Relaxed structures: amorphous Hf61Zr23Mg16 oxynitride with 9% N

A learned potential made each cell by melting and quenching, and DFT then relaxed it at 0 K.

A cell of the glass, with its volume free (Hf22Mg6N6O57Zr8), relaxed in r2SCAN+rVV10:
99
Lattice="10.6986 0 0 0 10.6986 0 0 0 10.6986" pbc="T T T"
O 5.903 8.227 0.021
O 5.59 5.298 0.106
O 8.82 8.982 0.072
O 1.573 1.48 0.293
Mg 7.061 1.89 0.44
O 1.262 9.14 0.462
Hf 10.489 2.222 0.814
O 2.957 4.399 0.79
Zr 9.093 5.153 0.755
Hf 2.599 10.507 0.828
Mg 10.348 8.133 0.998
O 4.814 2.368 1.188
Zr 7.205 9.462 1.18
Hf 5.273 6.83 1.38
O 7.983 3.478 1.512
N 0.143 6.189 1.566
O 6.828 0.547 2.03
O 3.544 7.477 1.974
O 4.176 10.125 2.079
O 7.989 6.006 2.303
O 9.987 1.116 2.518
O 10.579 3.639 2.526
O 6.476 8.093 2.528
Hf 3.772 3.735 2.575
O 9.234 8.898 2.713
O 1.607 10.043 2.746
O 5.142 5.266 2.778
Hf 6.992 4.353 3.077
Hf 5.176 0.851 3.187
O 3.199 1.925 3.271
Zr 0.532 5.568 3.436
Hf 3.078 8.742 3.434
O 5.611 2.895 3.59
O 2.419 4.69 3.656
Hf 10.501 10.197 3.674
Hf 8.092 7.516 3.777
O 1.655 7.257 4.049
Zr 9.882 2.589 4.065
N 8.088 3.44 4.614
O 3.696 10.51 4.633
O 6.979 5.878 4.706
N 9.731 6.627 4.667
O 6.431 0.512 4.765
Mg 3.122 6.093 4.828
O 0.59 1.31 4.921
N 4.198 7.953 5.047
Hf 2.615 1.589 5.188
O 10.584 4.159 5.218
O 9.192 10.58 5.216
O 0.856 9.385 5.265
O 7.205 8.408 5.387
Hf 6.53 2.401 5.614
O 4.506 2.138 5.84
Hf 8.617 5.132 5.957
Hf 5.795 7.024 6.041
Hf 0.491 7.459 5.985
O 4.319 5.503 6.236
O 2.293 3.298 6.29
O 1.789 5.947 6.374
Hf 3.741 9.487 6.431
Zr 7.545 10.257 6.484
O 2.413 0.385 6.849
Zr 0.196 0.011 6.863
O 6.205 3.892 6.962
O 7.311 1.488 7.12
Hf 4.119 3.59 7.15
Hf 0.555 4.151 7.218
O 10.07 6.096 7.206
O 5.394 10.213 7.225
O 7.388 6.255 7.313
O 2.313 8.255 7.354
O 9.064 3.892 7.501
O 10.385 8.649 7.478
O 9.146 0.227 7.764
O 0.367 2.193 7.771
O 4.86 7.747 7.8
Hf 3.173 6.405 7.921
Mg 8.977 2.139 8.26
O 7.53 8.955 8.256
Zr 8.95 7.299 8.624
O 1.848 4.837 8.665
O 4.55 4.986 8.676
Mg 1.99 1.398 8.771
O 3.618 2.507 8.812
O 0.847 10.512 8.833
Hf 6.668 4.915 8.869
Hf 5.507 9.427 9.139
Zr 1.29 8.597 9.191
Mg 8.602 10.406 9.497
O 6.438 3.105 9.664
N 0.025 7.08 9.744
O 2.723 7.038 9.789
O 3.612 10.027 9.8
N 8.131 5.898 9.887
O 6.687 0 10.177
O 9.05 1.549 10.304
Hf 4.469 3.546 10.319
O 10.64 4.01 10.554
Hf 1.371 5.648 10.558

A cell of the glass, with its volume free (Hf23Mg6N6O61Zr9), relaxed in r2SCAN+rVV10:
105
Lattice="11.0362 0 0 0 11.0362 0 0 0 11.0362" pbc="T T T"
Zr 5.748 2.027 0.103
Zr 10.972 4.148 0.082
O 10.634 8.904 0.083
O 2.017 3.417 0.165
O 2.613 9.383 0.214
Mg 2.447 7.328 0.34
O 8.409 10.282 0.296
Hf 2.478 1.465 0.393
O 9.771 5.725 0.431
O 5.664 8.63 0.358
O 4.384 0.43 0.452
O 9.98 2.52 0.473
O 3.353 5.68 0.857
Hf 8.661 1.116 0.962
O 4.838 3.669 1.066
Mg 7.564 8.748 1.249
Hf 0.885 9.759 1.284
O 0.835 0.759 1.51
Hf 4.408 9.711 1.477
Zr 5.162 6.524 1.622
Mg 10.337 7.182 1.639
N 7.095 5.398 1.737
N 6.958 1.986 1.852
O 1.173 7.785 1.889
O 0.875 4.601 2.039
Hf 2.968 4.119 2.114
O 3.73 7.907 2.201
O 3.21 2.037 2.264
O 8.94 8.223 2.651
Hf 6.189 3.829 2.814
O 6.422 7.809 2.757
O 2.795 10.233 2.767
N 9.049 0.457 2.889
N 4.579 5.181 3.176
N 5.363 10.529 3.234
O 9.895 5.929 3.313
O 0.319 9.748 3.275
Zr 7.948 6.358 3.462
Hf 10.943 1.032 3.627
Hf 7.106 0.763 3.689
Hf 3.705 0.854 3.749
Hf 2.191 8.387 3.732
O 5.273 2.222 4.04
Zr 0.389 4.916 3.987
O 2.485 3.877 4.052
O 1.788 6.453 4.146
Hf 9.496 9.524 4.216
O 7.373 4.522 4.328
O 1.836 1.016 4.431
Hf 5.896 8.814 4.48
N 10.813 2.944 4.571
O 7.556 10.001 4.704
O 4.075 7.793 4.8
Hf 3.463 5.546 5.008
O 7.089 7.198 5.161
O 10.337 0.111 5.303
O 7.415 1.922 5.256
Hf 1.624 2.663 5.622
O 10.051 8.316 5.597
Mg 8.846 3.291 5.729
O 1.897 8.919 5.689
O 5.098 4.735 5.938
Hf 5.664 2.751 6.06
O 1.714 4.587 6.142
O 3.667 2.104 6.18
O 5.151 9.771 6.188
O 8.975 5.256 6.442
Hf 6.817 5.814 6.65
O 3.169 6.511 6.804
Hf 3.598 8.398 6.921
Mg 10.446 0.787 7.18
O 6.995 3.83 7.18
O 0.373 6.524 7.204
Hf 0.214 8.554 7.175
O 1.127 1.835 7.354
O 9.196 2.211 7.468
O 5.558 7.195 7.467
O 6.111 1.536 7.726
Zr 5.753 10.585 7.893
Hf 1.923 5.513 8.04
O 3.83 0.13 8.091
Hf 9.733 5.742 8.183
O 2.007 8.719 8.194
O 10.311 10.163 8.232
Zr 2.937 1.859 8.299
O 3.255 3.973 8.363
O 7.598 6.222 8.582
O 9.847 7.695 8.611
Hf 7.763 2.727 8.675
O 7.275 9.466 8.744
O 4.617 9.038 8.846
O 0.337 4.784 9.18
Hf 6.178 7.786 9.359
Mg 2.847 9.98 9.393
O 8.912 4.211 9.542
O 2.875 6.27 9.632
O 1.88 0.692 9.73
Hf 9.199 9.24 9.692
O 6.281 3.766 9.977
O 3.977 2.374 10.057
O 7.446 1.386 10.199
Zr 4.117 4.591 10.179
O 5.59 6.144 10.543
Zr 7.745 5.481 10.734
O 7.946 7.604 10.669

A cell of the glass, with its volume free (Hf23Mg6N6O59Zr8), relaxed in r2SCAN+rVV10:
102
Lattice="10.8715 0 0 0 10.8715 0 0 0 10.8715" pbc="T T T"
O 5.247 2.204 0.012
O 10.046 2.3 0.209
O 7.639 4.647 0.154
O 3.5 8.67 0.411
O 1.996 5.443 0.474
Zr 10.612 0.402 0.836
O 9.366 9.64 0.793
O 5.675 7.3 0.95
Hf 8.188 2.892 0.995
O 10.376 4.95 1.05
Hf 3.619 6.595 0.981
Zr 1.07 3.546 1.312
O 4.659 4.907 1.288
O 0.483 7.806 1.282
O 7.432 1.044 1.51
O 3.428 1.165 1.485
Hf 6.623 5.656 1.604
Zr 2.026 9.223 1.611
Hf 4.717 2.913 1.847
O 0.903 1.707 2.243
O 6.645 3.589 2.223
Hf 9.598 8.479 2.424
N 8.349 6.738 2.502
O 2.756 7.493 2.632
O 0.227 10.094 2.567
O 2.769 3.386 2.683
O 9.295 3.103 2.771
Hf 9.604 5.149 3.011
O 8.072 9.577 3.207
Hf 6.772 0.386 3.26
O 5.542 9.626 3.273
O 2.752 10.154 3.263
Hf 2.705 1.369 3.445
N 4.927 1.562 3.466
O 0.653 5.186 3.46
O 5.918 6.066 3.516
Zr 6.792 7.982 3.759
N 10.567 8.119 4.285
Zr 1.464 6.928 4.378
Mg 1.949 4.024 4.481
O 3.045 5.571 4.636
O 9.758 0.522 4.668
Hf 4.052 9.414 4.721
Hf 0.354 10.151 4.727
O 7.242 1.549 4.817
O 8.78 4.558 4.793
Hf 9.36 2.417 4.883
O 1.767 0.579 5.186
Hf 4.872 5.88 5.231
O 3.225 2.625 5.305
O 0.388 2.956 5.286
N 5.361 7.947 5.309
O 8.004 7.826 5.391
Hf 5.256 2.045 5.489
O 2.496 8.359 5.5
O 5.833 4.003 5.644
O 4.518 0.041 5.844
N 0.682 6.561 6.31
Hf 9.849 7.774 6.331
Hf 7.746 4.616 6.495
O 0.077 9.489 6.685
Hf 1.725 2.09 6.753
O 6.325 6.105 6.758
O 8.682 2.805 6.867
O 3.792 6.235 7.121
Hf 6.73 8.059 7.083
O 9.015 5.972 7.322
Hf 2.179 7.373 7.509
O 5.413 1.66 7.559
O 1.655 3.797 7.643
Mg 0.101 5.036 7.586
O 0.09 1.266 7.682
O 8.513 8.771 7.76
Mg 4.209 10.678 7.828
O 5.304 9.066 7.991
O 2.519 9.211 8.183
O 2.565 0.937 8.294
O 6.893 4.384 8.45
Hf 5.159 5.752 8.509
Hf 0.821 10.274 8.587
Zr 9.537 2.19 8.81
O 1.289 6.117 8.939
O 9.905 4.109 9.038
Hf 5.882 2.782 9.052
O 4.309 4.037 9.079
O 6.597 7.115 9.051
O 0.099 8.476 9.316
Mg 2.378 4.424 9.376
Mg 8.345 5.512 9.358
O 9.826 0.053 9.559
O 7.659 1.97 9.821
O 4.006 6.774 9.773
Hf 8.931 8.961 9.764
O 4.697 10.728 9.898
Zr 5.249 8.63 10.04
O 9.152 6.999 10.323
Zr 3.058 1.023 10.429
O 7.043 9.527 10.354
O 2.042 2.869 10.582
Hf 0.221 6.561 10.625
Mg 6.492 0.468 10.724
N 1.443 10.631 10.778

A cell of the glass, with its volume free (Hf22Mg6N6O59Zr9), relaxed in r2SCAN+rVV10:
102
Lattice="10.8397 0 0 0 10.8397 0 0 0 10.8397" pbc="T T T"
Zr 9.882 3.941 0.077
O 10.806 9.914 0.076
N 3.456 8.374 0.187
O 8.357 10.805 0.26
O 8.57 2.456 0.459
O 6.06 10.189 0.632
Hf 1.349 8.232 0.7
Hf 3.942 10.339 0.694
Hf 6.8 1.404 0.783
O 5.604 5.943 0.86
O 6.238 3.406 1.132
Hf 0.917 0.624 1.259
Hf 9.058 9.06 1.258
O 7.62 7.564 1.364
O 4.749 1.281 1.53
O 3.604 3.999 1.527
Zr 4.201 7.281 1.706
Hf 1.656 4.604 1.764
O 2.136 10.003 1.823
N 2.214 6.656 1.935
O 10.45 4.27 1.982
N 10.635 8.048 2.15
O 1.843 2.24 2.318
O 7.32 0.992 2.602
O 4.696 9.068 2.644
O 10.37 0.851 2.764
Zr 6.3 4.655 2.766
Hf 3.79 2.34 2.968
O 7.982 5.637 3.008
O 8.006 9.435 2.99
O 5.512 6.608 3.434
Hf 7.368 7.529 3.467
Hf 6.114 10.453 3.507
Mg 9.453 4.506 3.712
Zr 0.887 7.122 3.669
O 1.648 4.805 3.771
O 7.636 3.292 3.946
O 4.374 0.673 4.031
Hf 8.804 1.444 3.971
Mg 0.903 1.896 4.088
N 4.872 3.819 4.086
O 10.343 6.03 4.548
O 10.186 2.924 4.713
O 6.304 8.899 4.839
O 2.68 2.547 4.859
Mg 4.547 7.966 4.857
O 6.948 0.807 4.986
O 2.832 6.87 4.953
Zr 3.161 4.64 5.053
O 0.562 8.477 5.241
O 1.318 0.349 5.317
O 8.138 7.189 5.258
Zr 6.341 2.827 5.582
N 9.438 0.677 5.746
Hf 3.235 0.579 5.762
O 3.509 9.416 5.92
Hf 9.773 6.601 6.387
Hf 10.725 10.139 6.375
O 5.361 7.125 6.536
O 4.995 1.609 6.561
Hf 2.128 8.062 6.624
Mg 7.742 0.433 6.821
Hf 9.918 2.573 6.778
O 6.118 4.478 6.844
O 9.491 4.659 6.834
Hf 7.079 8.101 6.763
N 7.873 2.554 6.939
O 3.33 4.804 7.018
O 9.388 8.549 7.093
O 0.815 6.488 7.2
O 6.539 9.904 7.546
O 2.91 0.919 7.77
O 7.93 6.486 7.786
O 1.082 9.324 7.814
Hf 4.836 5.744 7.876
O 0.093 1.151 8.019
Hf 7.866 4.407 8.077
O 3.22 7.226 8.086
O 1.225 3.693 8.233
Hf 4.869 1.209 8.5
O 8.756 10.562 8.545
O 9.324 3.092 8.924
Zr 1.708 5.633 8.869
Zr 1.742 1.953 9.05
Mg 10.288 8.727 9.027
Mg 4.152 8.481 9.18
O 6.043 7.88 9.253
O 6.197 4.97 9.355
O 4.65 10.318 9.443
O 6.693 1.228 9.488
O 4.072 2.707 9.502
Hf 6.998 9.851 9.606
Zr 9.373 1.167 9.725
O 3.606 5.418 9.679
O 0.738 7.288 9.867
O 8.674 5.318 10.127
O 8.518 8.372 10.076
Hf 7.256 6.699 10.407
O 0.242 1.986 10.631
O 2.499 0.761 10.666
Hf 4.78 4.176 10.713
O 1.03 4.655 10.653

A cell of the glass, with its volume free (Hf23Mg6N6O61Zr9), relaxed in r2SCAN+rVV10:
105
Lattice="10.8966 0 0 0 10.8966 0 0 0 10.8966" pbc="T T T"
O 9.638 6.35 0.01
Hf 3.892 2.372 0.412
Hf 4.404 8.743 0.437
O 1.95 1.737 0.616
Hf 1.535 10.66 0.633
O 10.424 1 0.765
O 5.906 3.072 0.796
Zr 8.959 10.305 0.766
O 3.534 4.271 0.88
Hf 5.496 5.237 1.001
O 10.848 9.384 1.118
Hf 0.108 7.371 1.191
O 10.19 3.685 1.327
Hf 8.695 5.162 1.33
O 7.877 1.416 1.541
O 1.837 6.423 1.471
N 4.519 7.011 1.728
O 5.508 9.536 1.915
O 7.077 6.263 1.966
N 2.732 9.457 1.967
O 4.521 1.447 2.169
O 8.062 9.304 2.274
O 9.748 6.358 2.537
Hf 9.753 2.154 2.668
Hf 6.345 2.328 2.797
O 5.377 4.18 2.847
O 8.169 3.719 2.904
O 10.072 0.144 3.037
Hf 2.843 7.544 3.04
Hf 6.217 7.817 2.981
O 0.686 7.894 3.201
Zr 4.153 10.611 3.197
O 2.165 0.627 3.581
O 6.276 0.46 3.798
Zr 0.781 9.921 3.926
O 0.224 2.957 3.953
O 4.598 8.594 4.141
Zr 8.398 10.332 4.085
O 8.581 1.7 4.337
O 2.943 5.989 4.296
Hf 9.74 7.207 4.322
O 3.007 3.346 4.492
O 7.669 8.096 4.518
Zr 4.547 4.707 4.618
Mg 1.442 4.752 4.602
O 5.871 6.301 4.598
N 9.974 9.152 4.878
Hf 8.148 3.575 5.016
O 2.267 8.817 4.974
Hf 1.704 1.978 5.061
N 6.253 2.993 5.127
O 4.222 0.028 5.292
O 8.618 5.664 5.342
O 0.269 6.25 5.375
O 0.631 0.291 5.64
Hf 6.01 0.82 5.837
O 7.644 10.569 6.008
Hf 7.093 6.928 6.202
Mg 1.256 7.671 6.24
Hf 3.997 9.058 6.187
O 1.011 3.852 6.368
Mg 10.271 4.967 6.579
O 4.336 4.799 6.721
Mg 9.356 9.509 6.749
O 8.927 3.501 6.895
O 5.381 7.721 6.954
O 2.314 1.706 7.102
O 4.988 1.896 7.201
Mg 5.789 3.604 7.22
O 2.92 7.64 7.308
O 6.701 5.424 7.641
O 2.779 10.151 7.598
O 5.481 10.31 7.591
O 9.627 0.236 7.743
Zr 0.704 0.255 7.695
N 8.188 8.071 7.657
N 0.261 8.67 7.734
Mg 9.182 2.014 8.106
Hf 4.362 6.264 8.112
Hf 1.897 3.507 8.154
O 9.745 5.663 8.298
Zr 3.995 0.777 8.429
O 2.545 5.413 8.505
O 7.02 2.867 8.582
O 0.331 2.187 8.662
Zr 7.104 9.433 8.812
Hf 8.119 4.617 8.86
Hf 9.88 7.583 8.991
Hf 2.022 8.705 8.955
O 3.303 2.567 9.326
O 0.927 10.436 9.631
O 9.074 2.962 9.887
O 4.763 5.447 9.949
O 3.421 7.501 9.888
O 7.784 0.172 10.001
O 5.937 8.545 10.04
O 5.203 1.135 10.142
O 1.222 4.23 10.128
O 0.856 7.474 10.137
O 8.875 8.882 10.186
O 3.225 10.119 10.289
Zr 7.073 1.987 10.423
Hf 2.627 5.661 10.599
Hf 0.104 2.688 10.669
O 7.337 4.914 10.685

A cell of the glass, with its volume free (Hf23Mg6N6O59Zr8), relaxed in r2SCAN+rVV10:
102
Lattice="10.7696 0 0 0 10.7696 0 0 0 10.7696" pbc="T T T"
O 10.222 9.541 0.395
O 3.399 3.837 0.483
O 1.846 8.838 0.546
Hf 5.297 3.643 0.637
O 8.677 4.253 0.64
Hf 5.371 0.237 0.653
O 0.245 1.506 0.741
O 0.229 6.53 0.68
O 3.523 6.45 0.978
Hf 2.04 2.408 1.056
O 3.366 0.767 1.294
Hf 7.517 6.032 1.304
O 4.866 8.961 1.384
Zr 9.281 2.398 1.63
O 1.62 4.551 1.786
O 6.083 4.902 2.094
Zr 0.714 9.372 2.091
O 4.859 2.444 2.335
O 7.327 7.817 2.346
N 6.353 0.056 2.485
Zr 0.098 5.574 2.61
O 8.792 5.908 2.785
O 7.645 2.756 2.936
O 10.232 3.675 2.901
Hf 3.239 6.218 2.943
O 1.548 7.487 2.903
O 9.579 0.864 3.051
O 2.121 2.377 3.168
Zr 5.836 8.892 3.245
Hf 3.581 0.947 3.285
O 1.729 10.618 3.255
O 10.216 8.597 3.505
Hf 7.69 0.726 3.827
Hf 5.794 3.358 3.838
N 4.275 7.588 3.895
Mg 8.728 4.25 4.156
O 4.218 4.816 4.156
O 1.698 5.461 4.203
Hf 8.61 7.596 4.177
Mg 0.346 0.846 4.392
O 4.504 10.471 4.629
N 10.01 6.045 4.805
O 7.791 9.717 4.806
O 4.034 2.371 4.851
Hf 2.329 3.593 4.917
Hf 0.855 7.514 4.868
O 6.737 7.492 4.91
O 6.414 1.77 4.986
O 6.804 4.743 4.969
Hf 5.299 6.248 5.313
Mg 3.543 9.073 5.565
O 1.617 9.19 5.58
O 0.905 2.387 5.686
O 8.752 3.008 5.658
O 10.025 0.19 6.012
O 9.642 8.137 6.146
Hf 4.921 1.169 6.371
O 4.082 7.457 6.479
O 2.605 4.551 6.644
Mg 7.327 3.899 6.755
O 1.251 6.808 6.8
Zr 9.885 2.121 6.946
Hf 10.055 6.019 6.895
Hf 8.381 9.692 6.934
Mg 0.417 9.579 7.029
O 6.553 0.039 7.247
O 5.321 5.357 7.26
O 4.019 10.197 7.257
N 3.374 2.022 7.509
O 6.082 2.564 7.524
O 10.698 4.144 7.507
O 8.191 5.505 7.62
Hf 3.051 6.331 7.721
O 7.115 8.244 7.756
O 8.815 0.643 8.126
Hf 1.776 3.228 8.204
O 0.577 1.416 8.395
Mg 4.735 3.682 8.397
Hf 5.527 9.37 8.442
O 8.524 3.096 8.567
O 9.787 9.256 8.562
Hf 2.732 0.403 8.707
Hf 6.519 6.389 8.691
O 1.414 9.637 8.76
O 10.32 6.494 8.887
Hf 7.127 1.516 9.007
O 3.034 4.689 9.007
N 4.852 7.529 9.166
Zr 9.381 4.717 9.537
O 2.152 7.097 9.457
Zr 10.085 0.35 9.818
O 5.878 4.777 9.837
O 2.439 1.946 9.904
Hf 0.315 8.129 9.853
O 4.055 10.127 9.874
O 6.611 10.33 9.86
O 0.594 3.983 10.005
O 7.951 6.44 10.169
N 5.692 1.987 10.374
O 8.574 1.375 10.666
Zr 1.967 5.369 10.706
Hf 3.676 8.203 10.734
